Relaxed structures from a DFT study of interstitial C near the interface of SiO2 on the polar faces of 4H-SiC

They can include metastable forms and reference structures, such as a clean host or a free molecule. Learned potentials proposed many of the starting structures, and made any amorphous part.

A periodic cell (C183H16O126Si240, charge +1, net moment 1 μB), relaxed in HSE06:
565
Lattice="10.6704 11.089 0 -11.524 11.089 0 -0.8096 0.6209 25.9901" pbc="T T T"
C 4.046 4.637 0.488
C 3.626 15.722 0.514
C 2.735 18.712 0.637
C -4.949 6.86 0.716
C 6.15 6.865 0.714
C 3.154 7.616 0.654
C -2.831 9.033 0.714
C 8.266 9.033 0.712
C -3.566 12.135 0.744
C -6.593 12.721 0.662
C 4.502 12.719 0.653
C 0.536 16.389 0.732
C 1.883 2.368 0.805
C -1.093 3.055 0.783
C 0.99 5.339 0.792
C -1.925 6.061 0.818
C 0.177 8.29 0.821
C -5.797 9.816 0.793
C 5.296 9.814 0.788
C -8.785 10.56 0.776
C 2.313 10.553 0.766
C -0.678 11.202 0.779
C 10.42 11.205 0.779
C 7.523 12.129 0.756
C 1.456 13.467 0.768
C -1.516 14.14 0.802
C -4.497 14.976 0.789
C 6.595 14.974 0.791
C -2.346 17.157 0.813
C -0.25 19.379 0.815
Si 2.808 5.863 1.237
Si -7.892 13.983 1.247
Si 3.194 13.985 1.242
Si 2.317 16.94 1.183
Si -6.231 8.087 1.345
Si 4.877 8.087 1.348
Si -4.072 10.331 1.287
Si 7.025 10.319 1.289
Si -5.786 16.219 1.299
Si 5.296 16.217 1.307
Si 0.587 3.528 1.432
Si -2.38 4.312 1.409
Si -3.263 7.335 1.366
Si 1.89 8.824 1.367
Si -1.126 9.509 1.394
Si -7.068 11.042 1.377
Si 4.028 11.042 1.371
Si -10.07 11.732 1.416
Si 1.028 11.75 1.39
Si -4.93 13.263 1.367
Si 6.155 13.26 1.37
Si 0.175 14.668 1.396
Si -2.79 15.409 1.402
Si -0.658 17.672 1.447
Si -3.672 18.411 1.361
Si 1.462 19.904 1.357
Si -1.549 20.586 1.389
Si -0.249 6.609 1.468
Si 9.196 12.441 1.513
Si -1.897 12.456 1.512
C 2.319 16.931 3.131
C 2.759 5.845 3.154
C -3.226 7.319 3.24
C -6.225 8.072 3.225
C 4.875 8.074 3.226
C 1.9 8.806 3.245
C -4.068 10.313 3.2
C 7.029 10.313 3.201
C 4.03 11.035 3.247
C -4.933 13.24 3.248
C 6.16 13.24 3.248
C -7.905 13.99 3.17
C 3.189 13.986 3.167
C -5.801 16.201 3.199
C 5.294 16.2 3.203
C -3.652 18.409 3.24
C 1.474 19.893 3.241
C 0.613 3.618 3.278
C -2.368 4.357 3.271
C -0.23 6.574 3.303
C -1.103 9.523 3.269
C -7.067 11.036 3.251
C -10.061 11.752 3.283
C 1.039 11.756 3.266
C -1.926 12.477 3.343
C 9.171 12.48 3.34
C 0.189 14.697 3.271
C -2.792 15.446 3.27
C -0.653 17.66 3.297
C -1.529 20.611 3.267
Si 2.348 4.125 3.84
Si 4.46 6.346 3.844
Si -4.514 8.575 3.845
Si 6.59 8.573 3.846
Si 1.91 15.214 3.828
Si 4.014 17.431 3.832
Si 0.204 1.888 3.938
Si -0.666 4.849 3.91
Si -3.671 5.596 3.864
Si 1.495 7.079 3.868
Si -1.526 7.812 3.904
Si -7.496 9.307 3.875
Si 3.604 9.31 3.877
Si 0.613 10.031 3.892
Si 8.721 10.748 3.908
Si -2.378 10.754 3.91
Si -5.357 11.519 3.872
Si 5.738 11.517 3.872
Si -8.34 12.266 3.869
Si 2.754 12.269 3.864
Si -0.22 12.985 3.929
Si -3.229 13.723 3.899
Si 7.862 13.72 3.902
Si -6.214 14.477 3.854
Si 4.874 14.476 3.853
Si -1.082 15.932 3.899
Si -4.087 16.684 3.861
Si 1.066 18.159 3.859
Si -1.946 18.892 3.896
Si 0.187 21.108 3.896
C 2.34 4.125 5.739
C -3.66 5.596 5.749
C 4.453 6.345 5.737
C -4.511 8.566 5.738
C 6.587 8.567 5.739
C -6.214 14.471 5.748
C 4.882 14.47 5.748
C 1.914 15.214 5.736
C -4.085 16.685 5.748
C 4.023 17.433 5.731
C 0.198 1.9 5.801
C -0.659 4.851 5.777
C 1.49 7.073 5.753
C -1.517 7.809 5.777
C -7.494 9.304 5.764
C 3.604 9.305 5.764
C 0.618 10.031 5.779
C -2.377 10.755 5.785
C 8.721 10.756 5.783
C -5.358 11.506 5.759
C 5.739 11.506 5.758
C -8.342 12.263 5.764
C 2.754 12.262 5.762
C -0.228 12.986 5.799
C -3.23 13.722 5.775
C 7.866 13.722 5.775
C -1.084 15.938 5.773
C 1.064 18.162 5.75
C -1.942 18.897 5.774
C 0.191 21.117 5.782
Si 0.638 3.63 6.389
Si -2.376 4.361 6.38
Si 2.762 5.845 6.39
Si -0.22 6.581 6.379
Si -3.238 7.329 6.368
Si -6.217 8.067 6.376
Si 4.884 8.07 6.378
Si 1.905 8.801 6.396
Si -1.09 9.534 6.406
Si -4.085 10.278 6.402
Si 7.012 10.278 6.402
Si -7.062 11.025 6.396
Si 4.033 11.028 6.396
Si -10.043 11.756 6.41
Si 1.052 11.759 6.409
Si -1.947 12.485 6.391
Si 9.147 12.484 6.392
Si -4.94 13.226 6.383
Si 6.153 13.226 6.383
Si -7.911 13.981 6.394
Si 3.182 13.982 6.392
Si 0.212 14.718 6.385
Si -2.798 15.45 6.377
Si -5.794 16.2 6.367
Si 5.297 16.201 6.365
Si 2.333 16.932 6.387
Si -0.645 17.667 6.375
Si -3.662 18.417 6.367
Si 1.478 19.885 6.396
Si -1.517 20.619 6.406
C -0.213 6.584 8.247
C -3.238 7.334 8.238
C -5.798 16.202 8.244
C 5.297 16.202 8.244
C -0.639 17.672 8.247
C -3.663 18.423 8.237
C 0.644 3.63 8.259
C -2.368 4.359 8.251
C 2.759 5.843 8.28
C -6.212 8.065 8.266
C 4.886 8.067 8.266
C -9.191 8.797 8.281
C 1.906 8.799 8.28
C -1.087 9.537 8.284
C -4.085 10.281 8.288
C 7.013 10.282 8.288
C -7.064 11.022 8.287
C 4.033 11.023 8.288
C -10.046 11.76 8.293
C 1.051 11.761 8.294
C -1.948 12.481 8.258
C 9.149 12.481 8.258
C -4.944 13.216 8.26
C 6.152 13.216 8.26
C -7.911 13.975 8.285
C 3.185 13.975 8.286
C 0.218 14.718 8.259
C -2.794 15.448 8.25
C 2.331 16.931 8.281
C -1.514 20.625 8.284
Si -1.936 6.117 8.826
Si -4.532 14.947 8.837
Si 6.562 14.948 8.837
Si -2.362 17.205 8.826
Si -1.058 3.106 8.85
Si 1.052 5.348 8.912
Si -4.935 6.832 8.891
Si -7.909 7.566 8.919
Si 3.189 7.569 8.917
Si 0.197 8.303 8.904
Si -2.802 9.047 8.906
Si -5.79 9.784 8.924
Si 5.308 9.786 8.924
Si -8.766 10.523 8.918
Si 2.331 10.525 8.918
Si -11.762 11.267 8.91
Si -0.665 11.268 8.911
Si -3.65 12.008 8.918
Si 7.446 12.008 8.919
Si -6.641 12.741 8.942
Si 4.454 12.742 8.943
Si -9.614 13.491 8.926
Si 1.482 13.492 8.928
Si -1.484 14.196 8.851
Si -7.489 15.698 8.918
Si 3.605 15.698 8.92
Si 0.625 16.436 8.914
Si -5.36 17.922 8.89
Si -0.229 19.39 8.904
Si -3.229 20.136 8.906
C -1.045 3.093 10.705
C -1.935 6.121 10.67
C -1.47 14.182 10.708
C -4.54 14.937 10.683
C 6.556 14.937 10.683
C -2.361 17.21 10.671
C 1.052 5.343 10.815
C -4.931 6.83 10.783
C -7.904 7.567 10.82
C 3.194 7.57 10.816
C 0.194 8.295 10.789
C -2.801 9.045 10.795
C -5.788 9.784 10.824
C 5.309 9.786 10.824
C -8.769 10.524 10.802
C 2.327 10.525 10.802
C -11.765 11.275 10.797
C -0.668 11.275 10.798
C -3.645 12.012 10.824
C 7.451 12.013 10.824
C -9.615 13.499 10.825
C 1.481 13.499 10.829
C -7.485 15.698 10.818
C 3.611 15.698 10.822
C 0.625 16.431 10.819
C -5.358 17.92 10.782
C -0.233 19.384 10.79
C -3.229 20.135 10.796
C -6.643 12.739 10.864
C 4.453 12.74 10.867
Si -2.365 4.354 11.089
Si -2.791 15.444 11.09
Si -5.326 5.093 11.388
Si 2.766 5.846 11.445
Si -0.258 6.561 11.394
Si -3.215 7.299 11.387
Si -9.2 8.799 11.418
Si 1.897 8.801 11.417
Si -1.083 9.543 11.395
Si -4.076 10.28 11.438
Si 7.02 10.281 11.439
Si -10.052 11.765 11.406
Si 1.045 11.765 11.408
Si -4.918 13.254 11.449
Si -5.752 16.182 11.385
Si -0.684 17.65 11.397
Si -3.642 18.388 11.387
Si -1.511 20.632 11.394
Si -1.51 1.426 11.453
Si 0.603 3.621 11.452
Si -6.196 8.06 11.464
Si 4.901 8.062 11.462
Si -7.075 10.998 11.479
Si 4.021 11 11.479
Si -1.937 12.516 11.454
Si 6.178 13.254 11.451
Si -7.921 13.99 11.495
Si 3.174 13.991 11.501
Si 0.177 14.711 11.458
Si 2.337 16.933 11.454
C -2.358 4.337 12.81
C -2.784 15.426 12.812
C -5.279 5.081 13.265
C 2.787 5.861 13.342
C -0.285 6.53 13.291
C -3.195 7.267 13.279
C -9.218 8.795 13.29
C 1.879 8.796 13.289
C -1.08 9.557 13.261
C -4.075 10.278 13.322
C 7.02 10.28 13.325
C -10.047 11.766 13.259
C 1.049 11.767 13.263
C -5.705 16.17 13.261
C -0.712 17.62 13.295
C -3.623 18.357 13.278
C -1.507 20.646 13.26
C -1.514 1.452 13.425
C 0.564 3.625 13.397
C -6.176 8.055 13.402
C 4.92 8.057 13.399
C -7.076 10.98 13.4
C 4.019 10.981 13.398
C -1.941 12.541 13.427
C -4.902 13.267 13.378
C 6.195 13.266 13.38
C -7.939 14.009 13.45
C 0.137 14.715 13.409
C 2.358 16.947 13.356
C 3.156 14.011 13.46
Si -0.902 4.791 13.837
Si -3.458 5.435 13.787
Si -1.5 7.813 13.842
Si -1.331 15.881 13.842
Si -3.885 16.525 13.787
Si -1.928 18.902 13.841
Si -2.741 2.881 13.87
Si -6.541 6.298 13.918
Si 4.556 6.299 13.911
Si 1.423 7.07 13.884
Si -10.479 10.045 13.878
Si 0.618 10.045 13.881
Si -2.367 10.774 13.925
Si 8.73 10.774 13.926
Si -3.168 13.97 13.87
Si 0.994 18.16 13.893
Si 0.226 1.873 13.986
Si 2.251 4.196 14.014
Si -4.431 8.525 13.956
Si 6.665 8.526 13.956
Si -7.54 9.214 14.031
Si 3.556 9.217 14.029
Si -5.351 11.517 13.958
Si 5.741 11.518 13.962
Si -8.362 12.236 13.956
Si 2.734 12.236 13.96
Si -0.203 12.962 13.992
Si -6.175 14.504 13.954
Si 4.922 14.504 13.958
Si 1.819 15.286 14.041
C -2.375 4.406 15.126
C -2.806 15.495 15.128
H 1.263 7.139 15.331
H 0.835 18.231 15.34
O -6.303 6.161 15.546
O 4.795 6.167 15.538
O -1.555 7.943 15.471
O -10.426 10.214 15.521
O 0.671 10.212 15.525
O -1.984 19.032 15.47
O 0.427 1.658 15.646
O 2.003 4.492 15.622
O -4.101 8.56 15.585
O 6.993 8.561 15.585
O -7.767 8.937 15.648
O 3.328 8.949 15.647
O -2.36 10.512 15.554
O 8.735 10.511 15.555
O -5.445 11.523 15.573
O 5.627 11.527 15.577
O -8.572 12.119 15.585
O 2.524 12.115 15.589
O -6.017 14.722 15.583
O 5.087 14.719 15.587
O -0.001 12.743 15.651
O 1.566 15.574 15.656
Si -2.606 9.003 16.12
Si -3.036 20.09 16.12
H -2.39 4.446 16.21
Si -9.996 11.632 16.21
Si 1.101 11.63 16.215
H -2.824 15.536 16.213
Si -6.34 16.01 16.507
Si 4.758 16.003 16.513
H -0.707 1.751 17.072
Si 2.399 5.15 17.05
O 2.435 6.762 17.069
Si -8.017 8.245 17.108
Si 3.074 8.254 17.105
Si -5.285 11.828 17.134
Si 5.78 11.834 17.14
H -1.116 12.849 17.097
Si 1.974 16.224 17.091
O 2.02 17.838 17.085
O -4.056 12.855 17.317
O 7.008 12.861 17.317
O -7.651 15.68 17.39
O 3.454 15.659 17.401
O -4.828 5.28 17.647
O -5.254 16.369 17.641
O -2.343 8.95 17.688
O -6.618 12.539 17.728
O 4.449 12.548 17.741
O -2.774 20.03 17.687
O -6.562 8.19 17.795
O 4.525 8.191 17.797
O -9.881 11.488 17.81
O 1.22 11.491 17.817
O -1.094 1.531 17.928
O -5.013 10.399 17.856
O 6.057 10.406 17.863
O -1.494 12.634 17.958
O -9.016 9.095 18.056
O 2.077 9.099 18.063
O 1.474 4.576 18.241
O 1.084 15.68 18.326
Si -2.909 13.242 18.384
Si 8.173 13.241 18.365
O -2.385 3.775 18.477
O -2.808 14.863 18.508
Si -5.517 9.071 18.637
Si 5.573 9.068 18.639
O -2.153 6.48 18.686
O -2.578 17.564 18.707
Si -2.704 7.986 18.926
Si -9.623 10.316 18.926
Si 1.484 10.324 18.936
Si -3.138 19.07 18.928
O -4.748 19.158 19.037
O -4.313 8.077 19.052
Si -6.968 13.304 19.112
Si 4.124 13.308 19.137
Si -5.22 5.037 19.24
O -8.532 13.684 19.199
Si -5.651 16.129 19.234
O 2.565 13.698 19.283
Si -2.403 5.068 19.45
O -6.05 14.577 19.393
O 5.056 14.575 19.407
Si 1.885 3.7 19.547
Si -2.834 16.157 19.482
Si 1.46 14.804 19.65
O -0.359 21.101 19.649
H -6.262 5.937 19.723
O 0.084 10.021 19.679
H -6.696 17.03 19.709
O -3.347 12.545 19.78
O 7.749 12.562 19.773
O -6.23 9.57 19.983
O 4.87 9.556 19.997
O 0.539 2.983 20.089
O -3.869 5.222 20.118
O -8.591 10.659 20.149
O -4.31 16.312 20.124
O 2.522 10.664 20.155
O 0.106 14.1 20.189
O -2.027 8.573 20.259
O -6.579 12.264 20.276
O 4.543 12.257 20.281
O -2.479 19.676 20.258
O -1.301 4.84 20.603
O 2.456 4.691 20.728
Si -7.045 10.775 20.656
Si 4.069 10.771 20.665
O -1.748 15.933 20.65
Si -1.004 9.685 20.818
Si -1.435 20.772 20.805
O 2.008 15.752 20.877
Si -0.477 3.58 21.203
O -1.86 10.961 21.317
O 9.245 10.972 21.299
Si -2.849 12.249 21.278
Si 8.263 12.259 21.264
Si -0.94 14.684 21.29
O -1.508 2.455 21.707
O 1.055 6.705 21.726
O -1.971 13.536 21.736
O 0.622 17.788 21.764
Si 1.722 5.254 22.054
O -0.247 9.005 22.096
O -0.672 20.104 22.07
O -6.588 10.693 22.21
O 4.531 10.696 22.221
O -4.174 12.026 22.209
O 6.945 12.049 22.209
Si 1.224 16.338 22.173
O 0.497 4.205 22.35
O -0.013 15.307 22.488
Si 0.203 7.616 22.74
Si -0.237 18.726 22.761
Si -5.479 11.53 23.056
Si 5.639 11.549 23.055
O -1.141 6.761 23.188
O -1.555 17.883 23.224
O 2.699 5.534 23.319
O 2.102 16.599 23.511
O 4.818 12.687 23.83
O -6.3 12.653 23.851
O 0.713 19.014 24.049
O -2.378 4.428 24.09
O 1.111 7.806 24.087
O -2.702 15.555 24.131
O -7.411 14.783 24.246
O 3.655 14.784 24.241
O -1.36 2.033 24.332
O -6.027 5.989 24.333
O 3.904 8.135 24.3
O -7.167 8.186 24.288
O -4.416 8.234 24.317
O 2.306 10.048 24.33
O -4.946 10.638 24.285
O 6.17 10.675 24.297
O -1.777 13.125 24.339
O -6.397 17.075 24.331
O -4.865 19.355 24.3
Si -1.687 5.863 24.379
O -8.72 10.119 24.357
O -2.394 10.377 24.364
O -11.1 11.265 24.352
O -0.013 11.256 24.352
O 2.229 12.617 24.369
O -8.901 12.675 24.394
O -2.814 21.469 24.361
Si -7.815 16.277 24.549
Si -1.939 16.97 24.49
Si 3.238 16.264 24.616
O 0.709 4.847 24.74
Si -5.792 7.514 24.84
Si 5.319 7.513 24.839
Si 2.409 8.512 24.789
Si -8.666 8.563 24.777
Si -3.795 9.68 24.849
Si 7.307 9.687 24.848
Si -7.443 13.287 24.767
Si 3.658 13.284 24.754
Si -9.601 11.324 24.924
Si 1.489 11.296 24.913
Si -1.476 11.635 24.907
Si 9.63 11.628 24.905
Si -2.343 3.089 25.064
Si -2.735 14.215 25.07
O -0.534 16.758 25.313
C 0.024 5.548 25.422
O -2.552 6.764 25.384
O -4.083 13.231 25.36
O 6.993 13.218 25.368
O -2.977 17.859 25.372
H 0.997 2.935 25.706
H -0.654 8.868 25.717
H -6.637 10.45 25.691
H 4.463 10.443 25.685
H 0.564 14.098 25.663
H -5.273 15.582 25.686
H 5.808 15.58 25.687
H -1.077 19.952 25.711
